Relaxed crystal structures

Mo3Cr3C (Fd-3m), relaxed in PBEsol:
{"group": "Fd-3m", "origin": 2, "cell": {"a": 11.108}, "sites": [["Mo", "48f", 0.4319, 0.125, 0.125], ["Cr", "16c", 0, 0, 0], ["Cr", "32e", 0.2055, 0.2055, 0.2055], ["C", "16d", 0.5, 0.5, 0.5]]}
